Relaxed structures: R-3m NaTmS2(10-14) on P63/mmc WSe2(0001)

3 cells of NaTmS2(10-14) on 10 of WSe2(0001), with [3-2-1-1] along [5-4-10]; the film is strained by +2.9% and −1.4% in the plane and −0.1% along its normal. The learned potential PET-MAD placed the film on the substrate, for up to three pairs of terminations. DFT then relaxed up to 6 Å on each side of the interface, with the rest of the substrate held and the rest of the film rigid, and the same atoms of each slab alone.

The interface (21 Na, 42 S, 80 Se, 21 Tm and 40 W atoms), relaxed in r2SCAN+rVV10:
204
Lattice="-1.6497 8.5719 0 -9.8979 -5.7146 0 0 0 57.6" pbc="T T F"
Se -9.892 -1.912 7.127
Se -6.592 -1.912 7.127
Se -8.242 0.946 7.127
Se -4.942 0.946 7.127
Se -1.643 0.946 7.127
Se -9.892 3.803 7.127
Se -6.592 3.803 7.127
Se -3.293 3.803 7.127
Se -4.942 6.66 7.127
Se -1.643 6.66 7.127
W -9.894 -3.816 8.791
W -8.245 -0.959 8.791
W -4.945 -0.959 8.791
W -9.894 1.898 8.791
W -6.595 1.898 8.791
W -3.296 1.898 8.791
W -8.245 4.755 8.791
W -4.945 4.755 8.791
W -1.646 4.755 8.791
W -3.296 7.613 8.791
Se -9.894 -1.912 10.451
Se -6.595 -1.912 10.451
Se -8.245 0.945 10.451
Se -4.945 0.945 10.451
Se -1.646 0.945 10.451
Se -9.894 3.803 10.451
Se -6.595 3.803 10.451
Se -3.295 3.803 10.451
Se -4.945 6.66 10.451
Se -1.646 6.66 10.451
Se -9.898 -3.81 13.767
Se -6.599 -3.81 13.767
Se -8.248 -0.952 13.767
Se -4.949 -0.952 13.767
Se -1.65 -0.952 13.767
Se -9.898 1.905 13.767
Se -6.599 1.905 13.767
Se -3.299 1.905 13.767
Se -4.949 4.762 13.767
Se -1.65 4.762 13.767
W -8.248 -4.762 15.433
W -9.898 -1.905 15.433
W -6.599 -1.905 15.433
W -3.299 -1.905 15.433
W -8.248 0.952 15.433
W -4.949 0.952 15.433
W -1.65 0.952 15.433
W -6.599 3.81 15.433
W -3.299 3.81 15.433
W -1.65 6.667 15.433
Se -9.898 -3.81 17.099
Se -6.599 -3.81 17.099
Se -8.248 -0.952 17.099
Se -4.949 -0.952 17.099
Se -1.65 -0.952 17.099
Se -9.898 1.905 17.099
Se -6.599 1.905 17.099
Se -3.299 1.905 17.099
Se -4.949 4.762 17.099
Se -1.65 4.762 17.099
Se -8.248 -4.762 20.309
Se -9.898 -1.905 20.309
Se -6.599 -1.905 20.309
Se -3.299 -1.905 20.309
Se -8.248 0.952 20.309
Se -4.949 0.952 20.309
Se -1.65 0.952 20.309
Se -6.599 3.81 20.309
Se -3.299 3.81 20.309
Se -1.65 6.667 20.309
W -9.898 -3.81 21.975
W -6.599 -3.81 21.975
W -8.248 -0.952 21.975
W -4.949 -0.952 21.975
W -1.65 -0.952 21.975
W -9.898 1.905 21.975
W -6.599 1.905 21.975
W -3.299 1.905 21.975
W -4.949 4.762 21.975
W -1.65 4.762 21.975
Se -8.248 -4.762 23.641
Se -9.898 -1.905 23.641
Se -6.599 -1.905 23.641
Se -3.299 -1.905 23.641
Se -8.248 0.952 23.641
Se -4.949 0.952 23.641
Se -1.65 0.952 23.641
Se -6.599 3.81 23.641
Se -3.299 3.81 23.641
Se -1.65 6.667 23.641
Se -9.92 -3.802 26.907
Se -6.627 -3.799 26.903
Se -8.282 -0.945 26.907
Se -4.976 -0.946 26.898
Se -1.671 -0.941 26.901
Se -9.926 1.914 26.91
Se -6.636 1.905 26.902
Se -3.328 1.905 26.897
Se -4.981 4.772 26.892
Se -1.681 4.77 26.901
W -8.27 -4.752 28.576
W -9.933 -1.899 28.57
W -6.624 -1.893 28.569
W -3.323 -1.895 28.563
W -8.284 0.956 28.576
W -4.98 0.956 28.564
W -1.675 0.962 28.569
W -6.625 3.815 28.56
W -3.338 3.811 28.555
W -1.68 6.675 28.573
Se -9.917 -3.801 30.241
Se -6.607 -3.793 30.235
Se -8.283 -0.956 30.238
Se -4.968 -0.946 30.233
Se -1.676 -0.938 30.235
Se -9.931 1.916 30.244
Se -6.629 1.91 30.233
Se -3.333 1.909 30.23
Se -4.981 4.772 30.223
Se -1.703 4.761 30.229
S -4.457 6.573 33.449
S -6.64 -1.052 33.452
S -10.474 -0.077 33.461
Na -4.097 0.503 33.506
Na -7.941 1.454 33.489
Na -1.899 8.128 33.506
S -1.516 2.132 33.609
S -5.348 3.075 33.6
S -9.228 4.015 33.618
Tm -9.003 -2.252 33.679
Tm -2.944 4.429 33.677
Tm -6.814 5.355 33.672
S -9.061 -2.388 36.271
Na -6.503 -0.829 36.289
Na -10.347 0.129 36.293
Tm -1.565 1.997 36.296
Tm -5.412 2.947 36.291
Tm -9.267 3.895 36.297
S -3.011 4.284 36.269
S -6.865 5.227 36.265
Na -4.311 6.792 36.289
S -3.954 0.707 36.39
S -7.8 1.657 36.389
S -1.76 8.325 36.392
S -1.576 1.975 39.002
S -5.425 2.928 39.002
S -9.274 3.88 39.002
Na -8.935 -2.194 39.085
Tm -3.985 0.664 39.084
Tm -7.834 1.617 39.084
Na -2.886 4.474 39.085
Na -6.735 5.426 39.085
Tm -1.785 8.284 39.084
S -6.397 -0.647 39.166
S -10.246 0.305 39.166
S -4.197 6.972 39.166
S -4.029 0.62 41.781
S -7.878 1.572 41.781
S -1.83 8.239 41.781
S -8.85 -2.003 41.946
Tm -6.438 -0.691 41.864
Tm -10.288 0.261 41.864
Na -1.49 2.166 41.864
Na -5.339 3.118 41.864
Na -9.189 4.07 41.864
S -2.801 4.664 41.946
S -6.651 5.616 41.946
Tm -4.239 6.928 41.864
Tm -8.892 -2.047 44.643
S -6.483 -0.736 44.561
S -10.332 0.216 44.561
Na -3.944 0.81 44.643
Na -7.793 1.762 44.643
Tm -2.843 4.62 44.643
Tm -6.692 5.573 44.643
S -4.283 6.883 44.561
Na -1.744 8.429 44.643
S -1.406 2.356 44.725
S -5.255 3.308 44.725
S -9.104 4.261 44.725
S -8.925 -2.09 47.397
S -2.876 4.577 47.397
S -6.725 5.529 47.397
Na -6.388 -0.598 47.493
Na -10.237 0.354 47.493
S -3.841 0.928 47.484
S -7.69 1.881 47.484
Tm -1.426 2.304 47.488
S -11.539 2.833 47.484
Tm -5.275 3.256 47.488
Tm -9.124 4.209 47.488
Na -4.188 7.021 47.493
Tm -3.9 0.774 50.127
Tm -7.749 1.726 50.127
Tm -1.7 8.393 50.127
S -1.492 2.152 50.217
S -5.341 3.104 50.217
S -9.19 4.056 50.217
Na -8.807 -1.96 50.294
Na -2.758 4.707 50.294
Na -6.608 5.659 50.294
S -6.266 -0.454 50.419
S -10.115 0.499 50.419
S -4.066 7.166 50.419

The strained slab of R-3m NaTmS2(10-14) alone (21 Na, 42 S and 21 Tm atoms), relaxed in r2SCAN+rVV10:
84
Lattice="-1.6497 8.5719 0 -9.8979 -5.7146 0 0 0 30.24" pbc="T T F"
S -6.657 -1.069 6.652
S -10.506 -0.117 6.652
Na -4.114 0.48 6.744
Na -7.963 1.432 6.744
S -4.458 6.55 6.652
Na -1.915 8.1 6.743
S -1.514 2.114 6.858
S -5.364 3.066 6.858
S -9.213 4.019 6.858
Tm -9.012 -2.26 6.962
Tm -2.963 4.407 6.963
Tm -6.812 5.36 6.963
S -9.07 -2.406 9.542
Na -6.514 -0.843 9.528
Na -10.362 0.11 9.527
Tm -1.576 1.967 9.549
Tm -5.425 2.92 9.549
Tm -9.274 3.872 9.549
S -3.021 4.261 9.542
S -6.871 5.214 9.542
Na -4.313 6.777 9.528
S -3.965 0.682 9.642
S -7.814 1.634 9.642
S -1.765 8.301 9.642
Na -8.951 -2.236 12.343
Tm -4.001 0.622 12.343
Tm -7.851 1.575 12.343
S -1.592 1.933 12.261
S -5.441 2.885 12.261
S -9.291 3.838 12.261
Na -2.902 4.431 12.343
Na -6.752 5.384 12.343
Tm -1.802 8.242 12.343
S -6.413 -0.69 12.425
S -10.262 0.263 12.425
S -4.214 6.93 12.425
S -4.046 0.577 15.04
S -7.895 1.53 15.04
S -1.846 8.197 15.04
Tm -6.455 -0.733 15.122
Tm -10.304 0.219 15.122
Na -1.507 2.123 15.122
Na -5.356 3.076 15.122
Na -9.205 4.028 15.122
Tm -4.255 6.886 15.122
S -8.867 -2.045 15.204
S -2.818 4.622 15.204
S -6.667 5.574 15.204
S -6.499 -0.778 17.819
S -10.348 0.174 17.819
S -4.3 6.841 17.819
Tm -8.908 -2.089 17.901
Na -3.96 0.768 17.902
Na -7.809 1.72 17.902
Tm -2.859 4.578 17.901
Tm -6.709 5.53 17.901
Na -1.76 8.387 17.902
S -1.422 2.314 17.983
S -5.271 3.266 17.983
S -9.12 4.219 17.983
S -8.941 -2.132 20.656
S -3.857 0.886 20.743
S -7.706 1.838 20.743
Tm -1.442 2.261 20.747
Tm -5.292 3.214 20.747
Tm -9.141 4.166 20.747
S -2.892 4.535 20.656
S -6.741 5.487 20.656
S -1.658 8.505 20.743
Na -6.404 -0.64 20.752
Na -10.253 0.312 20.752
Na -4.204 6.979 20.752
Tm -3.917 0.732 23.386
Tm -7.766 1.684 23.386
Tm -1.717 8.351 23.386
S -1.508 2.11 23.476
S -5.357 3.062 23.476
S -9.206 4.014 23.476
Na -8.823 -2.002 23.553
Na -2.775 4.665 23.553
Na -6.624 5.617 23.553
S -6.282 -0.496 23.677
S -10.131 0.457 23.677
S -4.083 7.124 23.677
